Relaxed structures from a DFT study of Zn at the coincidence interface of Ru(0001) with N-terminated TiN(111)

They can include metastable forms and reference structures, such as a clean host or a free molecule. Learned potentials proposed many of the starting structures, and made any amorphous part.

A slab (N52Ru95Ti39Zn), relaxed in r2SCAN with the first 42 atoms held:
187
Lattice="10.8172 0 0 -5.4086 9.368 0 0 0 32.32" pbc="T T F"
Ti 9.144 0.447 12.426
Ti 2.055 4.119 12.426
Ti -0.004 6.265 12.419
Ti 2.906 6.959 12.419
Ti -2.037 8.423 12.426
Ti 0.85 9.132 12.419
Ti 4.148 1.972 12.506
Ti 7.049 2.635 12.461
Ti -0.861 3.333 12.506
Ti 4.997 4.84 12.461
Ti -2.885 5.514 12.461
Ti 5.874 7.683 12.506
Ti 1.251 1.207 12.551
N 6.66 4.33 13.327
N 5.814 1.442 13.391
N 8.689 2.129 13.389
N 3.739 3.672 13.389
N -1.234 5.041 13.391
N 4.582 6.506 13.391
N -3.267 7.187 13.389
N 2.965 0.698 13.546
N 0.834 2.946 13.546
N 1.654 5.78 13.539
N -0.399 7.939 13.539
N 2.498 8.637 13.539
N 5.362 9.345 13.546
Ru 1.289 4.349 15.199
Ru -1.455 8.971 15.199
Ru 3.919 9.037 15.199
Ru 2.671 1.917 15.264
Ru 5.382 1.933 15.306
Ru 8.087 2.047 15.318
Ru -0.074 2.081 15.264
Ru 3.969 4.234 15.318
Ru 6.66 4.33 15.319
Ru -1.444 4.422 15.306
Ru 2.573 6.64 15.287
Ru 5.222 6.634 15.306
Ru -2.895 6.707 15.318
Ru -0.114 6.713 15.287
Ru -4.252 8.99 15.264
Ru 1.293 9.004 15.287
N 0.007 0.008 6.518
N 2.911 0.729 6.517
N 5.824 1.448 6.506
N 8.743 2.166 6.508
N 0.835 2.884 6.517
N 3.744 3.607 6.507
N 6.659 4.33 6.499
N -1.245 5.047 6.505
N 1.667 5.767 6.503
N 4.581 6.494 6.506
N -3.326 7.216 6.508
N -0.417 7.935 6.503
N 2.502 8.655 6.503
Ti 1.251 7.452 7.244
Ti 4.575 0.246 7.261
Ti 7.489 0.969 7.253
Ti -0.415 1.687 7.272
Ti 2.499 2.409 7.272
Ti 5.41 3.131 7.253
Ti 8.322 3.848 7.252
Ti 0.421 4.566 7.26
Ti 3.334 5.291 7.253
Ti 6.245 6.011 7.253
Ti -1.662 6.728 7.253
Ti 4.165 8.176 7.261
Ti -3.741 8.892 7.272
N 9.161 0.487 8.803
N 1.251 1.207 8.825
N 4.157 1.929 8.804
N 7.077 2.651 8.794
N -0.827 3.362 8.804
N 2.08 4.084 8.803
N 4.997 4.807 8.793
N -2.913 5.531 8.793
N 0.001 6.249 8.787
N 2.918 6.971 8.788
N 5.832 7.697 8.804
N -2.081 8.418 8.803
N 0.834 9.136 8.788
Ti 0.008 0.006 9.947
Ti 2.912 0.732 9.946
Ti 5.809 1.436 9.916
Ti 8.737 2.157 9.917
Ti 0.833 2.884 9.946
Ti 3.74 3.617 9.918
Ti 6.659 4.33 9.888
Ti -1.226 5.039 9.916
Ti 1.672 5.784 9.905
Ti 4.578 6.514 9.917
Ti -3.314 7.215 9.917
Ti -0.405 7.921 9.905
Ti 2.486 8.652 9.905
N 4.578 0.24 11.142
N 7.492 0.962 11.126
N 5.406 3.124 11.11
N 8.33 3.848 11.11
N 0.425 4.572 11.142
N 3.326 5.293 11.126
N 6.242 6.018 11.11
N -1.657 6.735 11.126
N 1.251 7.452 11.138
N 4.159 8.178 11.142
N -0.404 1.688 11.176
N 2.495 2.399 11.176
N -3.747 8.902 11.176
Ru -0.108 0.437 17.336
Ru 2.591 0.417 17.336
Ru 5.293 0.412 17.344
Ru 8.013 0.428 17.335
Ru 1.258 2.765 17.337
Ru -0.089 5.106 17.349
Ru 2.601 5.102 17.337
Ru -1.462 7.455 17.336
Ru 1.247 7.453 17.336
Ru 3.946 7.467 17.347
Ru -1.438 2.776 17.363
Ru 3.948 2.75 17.363
Ru 6.661 2.774 17.382
Ru -2.816 5.111 17.372
Ru 5.305 5.101 17.371
Ru -4.176 7.463 17.364
Ru -0.102 1.99 19.49
Ru 2.598 1.978 19.489
Ru 5.309 1.981 19.482
Ru 8.01 1.991 19.482
Ru -1.46 4.335 19.496
Ru 1.251 4.325 19.472
Ru 3.953 4.32 19.498
Ru 6.655 4.327 19.492
Ru -2.818 6.671 19.483
Ru -0.11 6.669 19.466
Ru 2.597 6.666 19.467
Ru 5.293 6.665 19.482
Ru -4.17 9.013 19.491
Ru -1.465 9.006 19.47
Ru 1.246 9.015 19.479
Ru 3.948 9.016 19.47
Ru -0.115 0.424 21.641
Ru 2.597 0.425 21.64
Ru 5.295 0.421 21.634
Ru 8.003 0.421 21.629
Ru -1.461 2.765 21.631
Ru 1.24 2.768 21.634
Ru 3.944 2.762 21.631
Ru 6.65 2.764 21.646
Ru -2.815 5.111 21.636
Ru -0.112 5.109 21.64
Ru 2.593 5.107 21.636
Ru 5.297 5.109 21.636
Ru -4.17 7.449 21.635
Ru -1.461 7.453 21.628
Ru 1.24 7.454 21.63
Ru 3.942 7.451 21.631
Ru 5.311 1.992 23.744
Ru 7.985 1.992 23.743
Ru 6.646 4.308 23.747
Ru -0.107 1.984 23.77
Ru 2.583 1.983 23.77
Ru -1.469 4.324 23.774
Ru 1.237 4.328 23.764
Ru 3.945 4.324 23.775
Ru -2.816 6.675 23.768
Ru -0.112 6.667 23.765
Ru 2.587 6.667 23.764
Ru 5.29 6.675 23.768
Ru -4.171 9.011 23.762
Ru -1.471 9.005 23.767
Ru 1.238 9.013 23.772
Ru 3.944 9.005 23.766
Ru -0.113 0.422 25.811
Ru 2.588 0.423 25.812
Ru 5.27 0.398 25.811
Ru 8.02 0.398 25.811
Ru -1.434 2.754 25.809
Ru 1.237 2.768 25.81
Ru 3.908 2.755 25.811
Ru -2.811 5.143 25.81
Ru -0.115 5.109 25.818
Ru 2.587 5.107 25.816
Ru 5.287 5.139 25.81
Ru -1.461 7.448 25.807
Ru 1.236 7.449 25.815
Ru 3.936 7.447 25.808
Ru -4.173 7.45 25.808
Zn 6.646 2.765 26.05
